Relaxed structures from a DFT study of Cl substituting for Si at the coincidence interface of tetragonal WSi2(110) with Ti-terminated TiN(111)

They can include metastable forms and reference structures, such as a clean host or a free molecule. Learned potentials proposed many of the starting structures, and made any amorphous part.

A periodic cell (ClN27Si47Ti36W24), relaxed in r2SCAN with the first 30 atoms held:
135
Lattice="9.0291 0 0 4.4596 7.8509 0 1.1133 0.648 23.2139" pbc="T T T"
N 1.393 0.815 18.825
N 4.409 0.815 18.827
N 7.416 0.819 18.832
N 2.883 3.438 18.827
N 5.902 3.44 18.822
N 8.902 3.415 18.766
N 4.371 6.05 18.832
N 7.362 6.061 18.766
N 10.405 6.061 18.758
Ti 8.887 5.177 19.726
Ti 10.403 2.574 19.937
Ti 7.372 7.781 19.937
Ti 4.415 2.574 20.029
Ti 7.415 2.587 19.98
Ti 5.908 5.177 19.98
Ti 11.872 5.18 19.973
Ti 10.364 7.771 19.973
Ti 13.375 7.789 20.056
Si 8.938 2.495 22.19
Si 11.162 3.832 22.215
Si 6.611 3.853 22.22
Si 6.58 6.546 22.19
Si 11.195 6.52 22.194
Si 8.841 7.819 22.215
W 6.651 1.257 22.339
W 4.374 5.169 22.339
W 8.888 5.178 22.281
W 2.152 1.257 22.361
Si 4.374 2.55 22.499
Si 13.404 7.806 22.52
Si 6.682 1.273 1.329
W 8.929 2.581 1.337
Si 6.672 3.891 1.295
Si 11.177 3.888 1.335
Si 4.4 5.191 1.331
Si 8.905 5.19 1.287
W 6.647 6.499 1.337
Si 8.894 7.809 1.335
Si 2.153 1.261 1.392
W 4.431 2.586 1.366
W 11.145 6.495 1.372
Si 13.427 7.823 1.398
W 1.058 0.625 3.625
W 5.571 0.625 3.611
Si 3.319 1.943 3.629
Si 7.827 1.946 3.609
Si 5.55 3.24 3.624
Si 10.056 3.242 3.608
W 3.286 4.551 3.613
W 7.799 4.551 3.607
Si 5.546 5.858 3.607
Si 10.047 5.858 3.621
Si 7.774 7.156 3.606
Si 12.285 7.161 3.623
Si 2.197 1.293 5.885
Si 6.697 1.29 5.89
W 4.437 2.606 5.88
W 8.963 2.6 5.874
Si 6.697 3.911 5.874
Si 11.219 3.91 5.897
Si 4.415 5.203 5.893
Si 8.928 5.208 5.879
W 6.673 6.527 5.88
W 11.188 6.513 5.865
Si 8.928 7.843 5.877
Si 13.447 7.838 5.883
W 1.099 0.657 8.14
W 5.633 0.668 8.07
W 7.814 4.571 8.135
Si 7.815 7.19 8.129
Si 12.304 7.175 8.094
Si 3.351 1.926 8.232
Si 7.84 1.958 8.151
Si 5.578 3.264 8.178
Si 10.093 3.264 8.165
W 3.313 4.566 8.167
Si 5.567 5.872 8.182
Si 10.071 5.928 8.153
Si 8.996 5.21 10.246
Si 13.408 7.807 10.191
W 4.474 2.646 10.382
W 8.916 2.638 10.375
W 11.244 6.495 10.359
W 6.683 6.554 10.398
Si 6.771 1.221 10.456
Si 11.206 3.932 10.512
Si 6.714 3.959 10.487
Si 4.401 5.303 10.522
Si 1.968 1.317 10.563
Cl 8.705 8.061 11.024
Ti 7.337 2.557 12.735
Ti 5.846 5.143 12.744
Ti 8.834 5.117 12.736
Ti 13.364 7.808 12.676
Ti 10.396 2.56 12.791
Ti 11.904 5.159 12.79
Ti 10.405 7.775 12.816
Ti 7.282 7.777 12.884
Ti 4.358 2.531 12.975
N 8.885 1.681 13.91
N 7.351 4.284 13.916
N 10.385 4.299 13.912
N 5.813 6.893 13.934
N 8.859 6.891 13.901
N 11.88 6.907 13.919
N 2.85 1.675 13.987
N 5.893 1.663 13.955
N 4.364 4.288 13.951
Ti 1.376 0.808 15.136
Ti 7.394 0.804 15.128
Ti 5.895 3.422 15.147
Ti 8.88 3.421 15.081
Ti 4.351 6.035 15.129
Ti 7.362 6.019 15.105
Ti 10.359 6.026 15.1
Ti 4.384 0.786 15.164
Ti 2.835 3.427 15.163
N 8.876 5.164 16.338
N 7.396 2.539 16.368
N 10.392 2.541 16.374
N 4.386 2.552 16.405
N 5.855 5.174 16.371
N 11.899 5.18 16.372
N 7.336 7.786 16.375
N 10.383 7.79 16.369
N 13.369 7.786 16.374
Ti 8.912 1.691 17.609
Ti 7.367 4.294 17.57
Ti 10.412 4.301 17.572
Ti 5.865 6.92 17.611
Ti 8.879 6.943 17.574
Ti 11.877 6.914 17.613
Ti 2.9 1.691 17.653
Ti 5.896 1.687 17.662
Ti 4.377 4.296 17.657

A periodic cell (ClN27Si47Ti36W24), relaxed in r2SCAN with the first 30 atoms held:
135
Lattice="9.0291 0 0 4.4596 7.8509 0 1.1133 0.648 23.2139" pbc="T T T"
N 1.393 0.815 18.825
N 4.409 0.815 18.827
N 7.416 0.819 18.832
N 2.883 3.438 18.827
N 5.902 3.44 18.822
N 8.902 3.415 18.766
N 4.371 6.05 18.832
N 7.362 6.061 18.766
N 10.405 6.061 18.758
Ti 8.887 5.177 19.726
Ti 10.403 2.574 19.937
Ti 7.372 7.781 19.937
Ti 4.415 2.574 20.029
Ti 7.415 2.587 19.98
Ti 5.908 5.177 19.98
Ti 11.872 5.18 19.973
Ti 10.364 7.771 19.973
Ti 13.375 7.789 20.056
Si 8.938 2.495 22.19
Si 11.162 3.832 22.215
Si 6.611 3.853 22.22
Si 6.58 6.546 22.19
Si 11.195 6.52 22.194
Si 8.841 7.819 22.215
W 6.651 1.257 22.339
W 4.374 5.169 22.339
W 8.888 5.178 22.281
W 2.152 1.257 22.361
Si 4.374 2.55 22.499
Si 13.404 7.806 22.52
Si 6.648 1.26 1.334
W 8.895 2.568 1.336
Si 6.639 3.879 1.291
Si 11.144 3.875 1.331
Si 4.367 5.179 1.335
Si 8.873 5.178 1.29
W 6.613 6.486 1.336
Si 8.86 7.796 1.33
Si 2.12 1.248 1.391
W 4.398 2.574 1.369
W 11.112 6.482 1.368
Si 13.394 7.811 1.399
W 0.994 0.603 3.625
W 5.506 0.6 3.609
Si 3.255 1.918 3.629
Si 7.763 1.922 3.607
Si 5.485 3.216 3.625
Si 9.992 3.218 3.604
W 3.221 4.527 3.612
W 7.736 4.525 3.606
Si 5.481 5.834 3.61
Si 9.983 5.834 3.619
Si 7.71 7.131 3.605
Si 12.222 7.137 3.622
Si 2.095 1.252 5.883
Si 6.598 1.252 5.873
W 4.344 2.571 5.88
W 8.858 2.56 5.879
Si 6.595 3.872 5.876
Si 11.122 3.872 5.895
Si 4.317 5.166 5.895
Si 8.827 5.167 5.873
W 6.569 6.483 5.874
W 11.094 6.479 5.866
Si 8.829 7.803 5.888
Si 13.344 7.798 5.888
W 0.961 0.607 8.138
W 5.432 0.575 8.067
Si 7.715 1.902 8.121
W 7.684 4.513 8.139
Si 9.963 5.836 8.102
Si 7.68 7.143 8.148
Si 3.203 1.907 8.187
Si 5.465 3.18 8.223
Si 9.971 3.207 8.182
W 3.189 4.521 8.165
Si 5.432 5.829 8.164
Si 12.151 7.163 8.151
Si 8.855 5.194 10.219
Si 13.319 7.745 10.234
W 4.293 2.571 10.385
W 8.827 2.584 10.396
W 11.065 6.429 10.368
W 6.575 6.526 10.375
Si 8.839 7.752 10.424
Si 2.018 1.241 10.521
Si 11.062 3.921 10.503
Si 6.612 4.04 10.51
Si 4.292 5.235 10.534
Cl 6.568 1.504 11.002
Ti 8.924 5.175 12.705
Ti 13.481 7.795 12.722
Ti 7.412 7.853 12.742
Ti 10.475 2.577 12.758
Ti 5.882 5.188 12.778
Ti 11.937 5.169 12.794
Ti 10.421 7.77 12.809
Ti 7.485 2.62 12.861
Ti 4.461 2.574 12.983
N 8.967 1.691 13.931
N 7.422 4.342 13.933
N 10.443 4.309 13.918
N 5.915 6.937 13.911
N 8.911 6.934 13.898
N 11.936 6.929 13.92
N 2.929 1.701 13.966
N 5.965 1.687 13.963
N 4.417 4.331 13.972
Ti 1.433 0.83 15.126
Ti 7.444 0.821 15.135
Ti 2.902 3.448 15.147
Ti 8.954 3.452 15.104
Ti 10.414 6.045 15.089
Ti 4.392 6.058 15.138
Ti 7.411 6.071 15.076
Ti 4.441 0.803 15.159
Ti 5.936 3.454 15.175
N 8.909 5.187 16.334
N 4.419 2.568 16.406
N 7.433 2.552 16.375
N 10.431 2.555 16.372
N 5.892 5.199 16.372
N 11.928 5.195 16.373
N 7.375 7.806 16.368
N 10.414 7.8 16.369
N 13.41 7.801 16.375
Ti 2.915 1.698 17.643
Ti 8.927 1.694 17.614
Ti 7.382 4.299 17.573
Ti 10.433 4.304 17.578
Ti 5.883 6.927 17.609
Ti 8.893 6.945 17.571
Ti 11.891 6.924 17.619
Ti 5.91 1.693 17.663
Ti 4.389 4.304 17.664

A periodic cell (ClN27Si47Ti36W24), relaxed in r2SCAN with the first 30 atoms held:
135
Lattice="9.0291 0 0 4.4596 7.8509 0 1.1133 0.648 23.2139" pbc="T T T"
N 1.393 0.815 18.825
N 4.409 0.815 18.827
N 7.416 0.819 18.832
N 2.883 3.438 18.827
N 5.902 3.44 18.822
N 8.902 3.415 18.766
N 4.371 6.05 18.832
N 7.362 6.061 18.766
N 10.405 6.061 18.758
Ti 8.887 5.177 19.726
Ti 10.403 2.574 19.937
Ti 7.372 7.781 19.937
Ti 4.415 2.574 20.029
Ti 7.415 2.587 19.98
Ti 5.908 5.177 19.98
Ti 11.872 5.18 19.973
Ti 10.364 7.771 19.973
Ti 13.375 7.789 20.056
Si 8.938 2.495 22.19
Si 11.162 3.832 22.215
Si 6.611 3.853 22.22
Si 6.58 6.546 22.19
Si 11.195 6.52 22.194
Si 8.841 7.819 22.215
W 6.651 1.257 22.339
W 4.374 5.169 22.339
W 8.888 5.178 22.281
W 2.152 1.257 22.361
Si 4.374 2.55 22.499
Si 13.404 7.806 22.52
Si 6.662 1.242 1.334
W 8.908 2.55 1.337
Si 6.654 3.86 1.291
Si 11.158 3.857 1.333
Si 4.381 5.161 1.334
Si 8.888 5.16 1.288
W 6.627 6.468 1.337
Si 8.875 7.778 1.332
Si 2.134 1.229 1.389
W 4.412 2.555 1.368
W 11.127 6.465 1.368
Si 13.409 7.792 1.398
W 1.021 0.565 3.622
W 5.533 0.565 3.617
Si 3.281 1.881 3.621
Si 7.789 1.885 3.609
Si 5.513 3.18 3.622
Si 10.017 3.181 3.612
W 3.25 4.489 3.615
W 7.765 4.49 3.601
Si 5.511 5.799 3.609
Si 10.011 5.798 3.615
Si 7.738 7.095 3.608
Si 12.251 7.101 3.622
Si 2.138 1.199 5.881
Si 6.647 1.199 5.897
W 4.389 2.515 5.888
W 8.909 2.498 5.874
Si 6.641 3.819 5.856
Si 11.165 3.82 5.896
Si 4.365 5.118 5.894
Si 8.87 5.119 5.875
W 6.609 6.444 5.873
W 11.138 6.433 5.865
Si 8.873 7.752 5.891
Si 13.391 7.752 5.881
W 7.783 4.469 8.043
W 1.023 0.522 8.133
Si 5.505 3.133 8.148
Si 10.007 5.769 8.109
Si 12.229 7.065 8.101
W 5.522 0.529 8.152
Si 3.251 1.827 8.191
Si 7.751 1.882 8.206
Si 10.02 3.146 8.161
W 3.249 4.456 8.186
Si 5.51 5.729 8.182
Si 7.733 7.065 8.17
Si 8.858 5.058 10.207
Si 13.337 7.733 10.206
W 4.29 2.419 10.38
W 8.925 2.46 10.393
W 6.59 6.352 10.399
W 11.057 6.426 10.352
Si 2.056 1.144 10.516
Si 6.699 1.1 10.526
Si 11.125 3.844 10.506
Si 8.852 7.688 10.495
Si 4.196 5.297 10.568
Cl 6.28 3.879 11.024
Ti 8.927 5.245 12.722
Ti 13.409 7.841 12.695
Ti 7.399 7.854 12.747
Ti 7.462 2.547 12.791
Ti 10.466 2.569 12.756
Ti 11.9 5.202 12.813
Ti 10.367 7.839 12.79
Ti 5.87 5.277 12.902
Ti 4.432 2.625 12.959
N 8.946 1.712 13.92
N 7.422 4.337 13.895
N 10.411 4.319 13.909
N 5.879 6.996 13.937
N 8.885 6.966 13.921
N 11.905 6.962 13.918
N 2.926 1.722 13.953
N 5.937 1.715 13.952
N 4.387 4.356 13.982
Ti 1.415 0.841 15.122
Ti 4.427 0.828 15.145
Ti 7.425 0.841 15.133
Ti 8.923 3.473 15.089
Ti 4.374 6.077 15.148
Ti 7.412 6.089 15.105
Ti 10.395 6.072 15.088
Ti 2.878 3.478 15.158
Ti 5.922 3.465 15.166
N 8.901 5.194 16.339
N 4.41 2.582 16.404
N 7.421 2.564 16.369
N 10.422 2.566 16.37
N 5.882 5.211 16.377
N 11.913 5.209 16.375
N 7.366 7.823 16.372
N 10.401 7.815 16.371
N 13.396 7.818 16.375
Ti 2.912 1.704 17.643
Ti 8.925 1.703 17.606
Ti 7.374 4.301 17.573
Ti 10.421 4.309 17.573
Ti 5.876 6.935 17.613
Ti 8.885 6.95 17.568
Ti 11.886 6.929 17.618
Ti 5.905 1.698 17.664
Ti 4.386 4.31 17.664

A periodic cell (ClN27Si47Ti36W24), relaxed in r2SCAN with the first 30 atoms held:
135
Lattice="9.0291 0 0 4.4596 7.8509 0 1.1133 0.648 23.2139" pbc="T T T"
N 1.393 0.815 18.825
N 4.409 0.815 18.827
N 7.416 0.819 18.832
N 2.883 3.438 18.827
N 5.902 3.44 18.822
N 8.902 3.415 18.766
N 4.371 6.05 18.832
N 7.362 6.061 18.766
N 10.405 6.061 18.758
Ti 8.887 5.177 19.726
Ti 10.403 2.574 19.937
Ti 7.372 7.781 19.937
Ti 4.415 2.574 20.029
Ti 7.415 2.587 19.98
Ti 5.908 5.177 19.98
Ti 11.872 5.18 19.973
Ti 10.364 7.771 19.973
Ti 13.375 7.789 20.056
Si 8.938 2.495 22.19
Si 11.162 3.832 22.215
Si 6.611 3.853 22.22
Si 6.58 6.546 22.19
Si 11.195 6.52 22.194
Si 8.841 7.819 22.215
W 6.651 1.257 22.339
W 4.374 5.169 22.339
W 8.888 5.178 22.281
W 2.152 1.257 22.361
Si 4.374 2.55 22.499
Si 13.404 7.806 22.52
Si 6.688 1.262 1.331
W 8.935 2.57 1.337
Si 6.679 3.88 1.293
Si 11.184 3.877 1.335
Si 4.407 5.181 1.331
Si 8.912 5.179 1.286
W 6.654 6.489 1.336
Si 8.901 7.798 1.334
Si 2.16 1.249 1.39
W 4.438 2.575 1.364
W 11.151 6.483 1.371
Si 13.433 7.811 1.395
W 1.069 0.603 3.619
W 5.584 0.605 3.615
Si 3.334 1.921 3.624
Si 7.839 1.924 3.61
Si 5.566 3.221 3.614
Si 10.067 3.219 3.606
W 3.301 4.528 3.613
W 7.814 4.529 3.601
Si 5.561 5.838 3.613
Si 10.059 5.836 3.62
Si 7.788 7.135 3.605
Si 12.298 7.138 3.618
Si 2.214 1.256 5.86
Si 6.715 1.256 5.887
W 4.458 2.569 5.884
W 8.97 2.577 5.872
Si 6.715 3.878 5.874
Si 11.231 3.876 5.894
Si 4.434 5.171 5.89
Si 8.939 5.175 5.873
W 6.696 6.481 5.872
W 11.198 6.484 5.864
Si 8.943 7.805 5.897
Si 13.46 7.805 5.882
W 1.077 0.584 8.038
Si 3.364 1.908 8.145
W 7.848 4.516 8.139
Si 10.107 5.85 8.105
Si 12.333 7.142 8.105
W 5.621 0.607 8.151
Si 7.872 1.912 8.169
Si 5.612 3.223 8.187
Si 10.134 3.186 8.179
W 3.331 4.526 8.173
Si 5.585 5.838 8.162
Si 7.805 7.184 8.203
Si 8.998 5.216 10.232
Si 13.515 7.8 10.188
W 4.572 2.625 10.371
W 9.058 2.569 10.398
W 6.734 6.459 10.399
W 11.229 6.541 10.35
Si 6.802 1.227 10.527
Si 6.78 3.912 10.495
Si 11.218 4.076 10.514
Si 4.434 5.268 10.527
Si 9.008 7.761 10.495
Cl 2.3 1.56 11.007
Ti 8.81 5.148 12.717
Ti 13.317 7.781 12.701
Ti 7.349 2.57 12.753
Ti 5.857 5.136 12.755
Ti 11.914 5.181 12.807
Ti 7.335 7.746 12.795
Ti 10.367 7.829 12.794
Ti 10.345 2.605 12.885
Ti 4.328 2.552 12.957
N 8.865 1.68 13.931
N 7.35 4.294 13.93
N 10.37 4.332 13.928
N 5.829 6.908 13.915
N 8.854 6.916 13.901
N 11.857 6.927 13.922
N 2.842 1.666 13.971
N 5.873 1.691 13.957
N 4.357 4.31 13.967
Ti 1.369 0.811 15.126
Ti 7.39 0.817 15.136
Ti 5.875 3.439 15.139
Ti 8.856 3.442 15.113
Ti 4.345 6.05 15.134
Ti 7.358 6.035 15.091
Ti 10.36 6.052 15.088
Ti 4.369 0.795 15.163
Ti 2.845 3.437 15.175
N 8.871 5.18 16.339
N 7.387 2.549 16.373
N 10.388 2.543 16.376
N 4.381 2.56 16.405
N 5.855 5.185 16.372
N 11.895 5.193 16.372
N 7.334 7.793 16.369
N 10.373 7.8 16.37
N 13.366 7.792 16.375
Ti 8.913 1.69 17.616
Ti 7.362 4.295 17.579
Ti 10.414 4.302 17.574
Ti 5.867 6.926 17.61
Ti 8.875 6.942 17.573
Ti 11.874 6.92 17.616
Ti 2.896 1.694 17.65
Ti 5.892 1.692 17.656
Ti 4.374 4.3 17.66

A periodic cell (ClN27Si47Ti36W24), relaxed in r2SCAN with the first 30 atoms held:
135
Lattice="9.0291 0 0 4.4596 7.8509 0 1.1133 0.648 23.2139" pbc="T T T"
N 1.393 0.815 18.825
N 4.409 0.815 18.827
N 7.416 0.819 18.832
N 2.883 3.438 18.827
N 5.902 3.44 18.822
N 8.902 3.415 18.766
N 4.371 6.05 18.832
N 7.362 6.061 18.766
N 10.405 6.061 18.758
Ti 8.887 5.177 19.726
Ti 10.403 2.574 19.937
Ti 7.372 7.781 19.937
Ti 4.415 2.574 20.029
Ti 7.415 2.587 19.98
Ti 5.908 5.177 19.98
Ti 11.872 5.18 19.973
Ti 10.364 7.771 19.973
Ti 13.375 7.789 20.056
Si 8.938 2.495 22.19
Si 11.162 3.832 22.215
Si 6.611 3.853 22.22
Si 6.58 6.546 22.19
Si 11.195 6.52 22.194
Si 8.841 7.819 22.215
W 6.651 1.257 22.339
W 4.374 5.169 22.339
W 8.888 5.178 22.281
W 2.152 1.257 22.361
Si 4.374 2.55 22.499
Si 13.404 7.806 22.52
Si 6.66 1.26 1.333
W 8.906 2.567 1.339
Si 6.651 3.877 1.292
Si 11.156 3.873 1.335
Si 4.379 5.178 1.333
Si 8.884 5.177 1.288
W 6.626 6.486 1.339
Si 8.873 7.796 1.335
Si 2.133 1.247 1.389
W 4.41 2.573 1.368
W 11.124 6.481 1.368
Si 13.407 7.809 1.399
W 1.019 0.601 3.625
W 5.53 0.596 3.615
Si 3.278 1.916 3.63
Si 7.785 1.918 3.611
Si 5.509 3.214 3.625
Si 10.013 3.214 3.609
W 3.243 4.525 3.616
W 7.758 4.523 3.606
Si 5.506 5.833 3.611
Si 10.004 5.83 3.609
Si 7.734 7.13 3.609
Si 12.245 7.134 3.62
Si 2.132 1.249 5.91
Si 6.639 1.252 5.899
W 4.388 2.562 5.883
W 8.891 2.566 5.877
Si 6.635 3.871 5.874
Si 11.157 3.869 5.886
Si 4.361 5.167 5.899
Si 8.861 5.166 5.873
W 6.616 6.476 5.877
W 11.126 6.485 5.868
Si 8.867 7.803 5.886
Si 13.392 7.803 5.862
Si 12.226 7.125 8.044
W 1.048 0.619 8.083
W 7.732 4.509 8.128
Si 10.003 5.831 8.119
W 5.521 0.595 8.167
Si 3.256 1.905 8.184
Si 7.781 1.888 8.186
Si 5.495 3.208 8.189
Si 10.017 3.206 8.161
W 3.236 4.521 8.166
Si 5.476 5.849 8.187
Si 7.728 7.141 8.161
Si 8.872 5.175 10.226
W 11.082 6.46 10.346
W 4.333 2.534 10.42
W 8.876 2.573 10.378
W 6.619 6.458 10.379
Si 2.126 1.245 10.455
Si 6.54 1.279 10.517
Si 6.647 3.877 10.511
Si 11.081 3.918 10.512
Si 4.335 5.074 10.514
Si 8.872 7.715 10.513
Cl 13.218 7.712 10.546
Ti 8.891 5.179 12.708
Ti 7.404 2.562 12.775
Ti 10.463 2.565 12.757
Ti 5.879 5.181 12.774
Ti 11.919 5.175 12.787
Ti 7.392 7.839 12.757
Ti 10.382 7.816 12.788
Ti 13.44 7.828 12.811
Ti 4.423 2.579 12.984
N 8.929 1.702 13.931
N 7.401 4.313 13.913
N 10.416 4.312 13.909
N 5.886 6.931 13.931
N 8.889 6.934 13.908
N 11.913 6.939 13.917
N 2.906 1.696 13.971
N 5.936 1.69 13.966
N 4.397 4.335 13.965
Ti 1.426 0.835 15.14
Ti 7.417 0.825 15.145
Ti 8.918 3.445 15.078
Ti 4.376 6.048 15.144
Ti 7.395 6.06 15.077
Ti 10.399 6.057 15.086
Ti 4.419 0.808 15.153
Ti 2.881 3.45 15.152
Ti 5.923 3.452 15.162
N 8.896 5.183 16.327
N 4.406 2.569 16.406
N 7.419 2.556 16.371
N 10.417 2.557 16.369
N 5.882 5.196 16.371
N 11.914 5.197 16.372
N 7.364 7.802 16.369
N 10.399 7.799 16.371
N 13.396 7.802 16.381
Ti 2.91 1.698 17.649
Ti 8.922 1.697 17.612
Ti 7.378 4.299 17.57
Ti 10.425 4.304 17.571
Ti 5.877 6.926 17.612
Ti 8.887 6.947 17.571
Ti 11.886 6.923 17.621
Ti 5.905 1.693 17.662
Ti 4.385 4.305 17.662

A periodic cell (ClN27Si47Ti36W24), relaxed in r2SCAN with the first 30 atoms held:
135
Lattice="9.0291 0 0 4.4596 7.8509 0 1.1133 0.648 23.2139" pbc="T T T"
N 1.393 0.815 18.825
N 4.409 0.815 18.827
N 7.416 0.819 18.832
N 2.883 3.438 18.827
N 5.902 3.44 18.822
N 8.902 3.415 18.766
N 4.371 6.05 18.832
N 7.362 6.061 18.766
N 10.405 6.061 18.758
Ti 8.887 5.177 19.726
Ti 10.403 2.574 19.937
Ti 7.372 7.781 19.937
Ti 4.415 2.574 20.029
Ti 7.415 2.587 19.98
Ti 5.908 5.177 19.98
Ti 11.872 5.18 19.973
Ti 10.364 7.771 19.973
Ti 13.375 7.789 20.056
Si 8.938 2.495 22.19
Si 11.162 3.832 22.215
Si 6.611 3.853 22.22
Si 6.58 6.546 22.19
Si 11.195 6.52 22.194
Si 8.841 7.819 22.215
W 6.651 1.257 22.339
W 4.374 5.169 22.339
W 8.888 5.178 22.281
W 2.152 1.257 22.361
Si 4.374 2.55 22.499
Si 13.404 7.806 22.52
Si 6.67 1.263 1.335
W 8.917 2.571 1.34
Si 6.66 3.88 1.292
Si 11.166 3.877 1.334
Si 4.389 5.181 1.335
Si 8.894 5.18 1.29
W 6.637 6.489 1.339
Si 8.883 7.799 1.334
Si 2.143 1.25 1.393
W 4.42 2.576 1.368
W 11.135 6.484 1.37
Si 13.418 7.813 1.397
W 1.038 0.606 3.627
W 5.552 0.604 3.618
Si 3.298 1.922 3.631
Si 7.805 1.925 3.612
Si 5.529 3.22 3.628
Si 10.033 3.221 3.611
W 3.265 4.532 3.618
W 7.777 4.528 3.608
Si 5.527 5.838 3.612
Si 10.026 5.838 3.617
Si 7.755 7.136 3.611
Si 12.267 7.141 3.614
Si 2.162 1.258 5.885
Si 6.663 1.257 5.889
W 4.406 2.565 5.888
W 8.93 2.558 5.879
Si 6.663 3.879 5.903
Si 11.182 3.874 5.902
Si 4.383 5.173 5.889
Si 8.883 5.171 5.854
W 6.634 6.502 5.879
W 11.15 6.491 5.871
Si 8.89 7.811 5.903
Si 13.415 7.809 5.883
Si 10.046 5.847 8.043
W 1.056 0.615 8.131
W 7.739 4.504 8.081
Si 12.268 7.14 8.113
W 5.553 0.601 8.172
Si 3.293 1.916 8.205
Si 7.797 1.921 8.166
Si 5.529 3.217 8.188
Si 10.035 3.236 8.186
W 3.265 4.53 8.172
Si 5.521 5.83 8.166
Si 7.771 7.125 8.189
Si 13.4 7.795 10.205
W 11.168 6.497 10.348
W 4.449 2.584 10.433
W 8.937 2.566 10.379
Si 6.643 3.868 10.447
W 6.638 6.504 10.381
Si 2.099 1.223 10.537
Si 6.764 1.187 10.542
Si 11.293 3.838 10.523
Si 4.372 5.29 10.541
Cl 9.052 5.254 10.545
Si 8.914 7.914 10.519
Ti 13.396 7.805 12.674
Ti 7.379 2.567 12.754
Ti 10.438 2.57 12.774
Ti 5.872 5.157 12.754
Ti 8.86 5.165 12.814
Ti 11.92 5.165 12.796
Ti 7.385 7.814 12.771
Ti 10.373 7.823 12.795
Ti 4.394 2.565 12.997
N 8.913 1.689 13.901
N 7.381 4.301 13.934
N 10.397 4.315 13.924
N 5.866 6.925 13.902
N 8.883 6.918 13.923
N 11.893 6.928 13.909
N 2.878 1.679 13.973
N 5.921 1.685 13.966
N 4.385 4.326 13.966
Ti 1.4 0.82 15.12
Ti 7.413 0.818 15.127
Ti 8.902 3.423 15.094
Ti 4.367 6.05 15.127
Ti 7.369 6.057 15.093
Ti 10.392 6.053 15.108
Ti 4.399 0.789 15.158
Ti 2.854 3.443 15.158
Ti 5.909 3.445 15.161
N 8.887 5.178 16.338
N 7.409 2.546 16.369
N 10.405 2.544 16.37
N 4.397 2.564 16.408
N 5.868 5.192 16.369
N 11.913 5.194 16.369
N 7.347 7.799 16.37
N 10.395 7.801 16.369
N 13.386 7.796 16.369
Ti 2.906 1.696 17.648
Ti 8.919 1.693 17.607
Ti 7.374 4.297 17.572
Ti 10.42 4.302 17.574
Ti 5.871 6.926 17.607
Ti 8.882 6.943 17.574
Ti 11.883 6.921 17.615
Ti 5.902 1.69 17.662
Ti 4.38 4.304 17.662

A slab (ClN27Si47Ti36W24, net moment 5.3 μB), relaxed in r2SCAN with the first 30 atoms held:
135
Lattice="9.0291 0 0 4.4596 7.8509 0 0 0 33.88" pbc="T T F"
N 1.391 0.818 12.52
N 4.408 0.818 12.522
N 7.414 0.821 12.527
N 2.881 3.44 12.522
N 5.901 3.442 12.517
N 8.901 3.417 12.461
N 4.369 6.053 12.527
N 7.361 6.063 12.461
N 10.404 6.063 12.454
Ti 8.886 5.18 13.422
Ti 10.402 2.576 13.632
Ti 7.371 7.783 13.632
Ti 4.413 2.576 13.725
Ti 7.414 2.59 13.675
Ti 5.907 5.179 13.675
Ti 11.871 5.183 13.668
Ti 10.363 7.774 13.668
Ti 13.374 7.792 13.751
Si 8.937 2.497 15.885
Si 11.16 3.834 15.91
Si 6.61 3.855 15.916
Si 6.579 6.549 15.885
Si 11.193 6.523 15.89
Si 8.839 7.822 15.91
W 6.65 1.259 16.034
W 4.373 5.172 16.034
W 8.887 5.18 15.976
W 2.151 1.26 16.056
Si 4.372 2.553 16.194
Si 13.402 7.808 16.215
Ti 4.404 2.571 6.504
Ti 7.401 2.569 6.503
Ti 10.422 2.562 6.503
Ti 5.883 5.178 6.503
Ti 8.9 5.188 6.504
Ti 11.904 5.186 6.503
Ti 7.369 7.809 6.503
Ti 10.382 7.801 6.503
Ti 13.395 7.804 6.501
N 2.901 1.696 7.611
N 5.909 1.693 7.612
N 8.916 1.693 7.608
N 4.384 4.313 7.612
N 7.395 4.312 7.606
N 10.406 4.309 7.605
N 5.869 6.928 7.608
N 8.88 6.932 7.605
N 11.896 6.932 7.609
Ti 1.398 0.821 8.82
Ti 4.408 0.823 8.82
Ti 7.418 0.823 8.826
Ti 2.886 3.438 8.82
Ti 5.894 3.438 8.819
Ti 8.904 3.436 8.802
Ti 4.372 6.055 8.826
Ti 7.379 6.057 8.802
Ti 10.393 6.057 8.802
N 8.891 5.183 10.043
N 4.398 2.567 10.084
N 7.404 2.555 10.064
N 10.416 2.556 10.064
N 5.871 5.187 10.064
N 11.913 5.187 10.065
N 7.36 7.807 10.064
N 10.388 7.808 10.065
N 13.386 7.799 10.071
Ti 2.906 1.699 11.334
Ti 5.899 1.695 11.348
Ti 8.918 1.697 11.312
Ti 4.381 4.303 11.348
Ti 7.373 4.299 11.268
Ti 10.421 4.304 11.27
Ti 5.874 6.928 11.312
Ti 8.883 6.946 11.27
Ti 11.88 6.922 11.316
Si 5.532 0.597 18.246
Si 7.78 1.913 18.247
W 10.026 3.22 18.247
Si 3.245 4.527 18.246
Si 7.771 4.53 18.206
Si 5.5 5.832 18.247
Si 10.005 5.831 18.205
W 7.745 7.139 18.249
Si 1.035 0.61 18.314
Si 3.251 1.9 18.305
W 5.529 3.225 18.279
W 12.244 7.135 18.282
W 2.14 1.256 20.541
W 6.657 1.252 20.53
Si 4.399 2.568 20.542
Si 8.911 2.574 20.527
Si 6.643 3.874 20.537
Si 11.141 3.872 20.525
W 4.372 5.182 20.529
W 8.888 5.179 20.518
Si 6.634 6.488 20.53
Si 11.132 6.487 20.542
Si 8.861 7.786 20.529
Si 13.371 7.79 20.546
Si 1.023 0.599 22.813
Si 5.529 0.595 22.817
Si 3.262 1.903 22.81
Si 7.778 1.906 22.795
W 5.513 3.216 22.779
W 10.034 3.211 22.791
Si 3.246 4.526 22.805
Si 7.777 4.535 22.817
Si 5.496 5.835 22.803
Si 10 5.83 22.801
W 7.741 7.148 22.786
W 12.251 7.137 22.804
W 2.147 1.244 25.048
W 6.654 1.259 25.03
W 4.38 5.171 25.029
W 8.859 5.178 25.016
Si 4.39 2.559 25.062
Si 8.914 2.564 25.087
Si 6.642 3.87 25.055
Si 11.136 3.902 25.116
Si 6.632 6.496 25.117
Si 11.124 6.479 25.137
Si 13.37 7.787 25.093
Si 8.873 7.76 25.168
W 5.542 3.22 27.171
W 10.063 3.184 27.231
W 12.268 7.141 27.231
Si 1.027 0.621 27.326
Si 3.29 1.946 27.318
Si 7.826 4.465 27.273
Si 5.445 5.782 27.32
Si 5.608 0.636 27.362
Si 7.759 1.899 27.37
Si 3.3 4.517 27.39
W 7.696 7.19 27.425
Cl 7.87 6.97 29.729
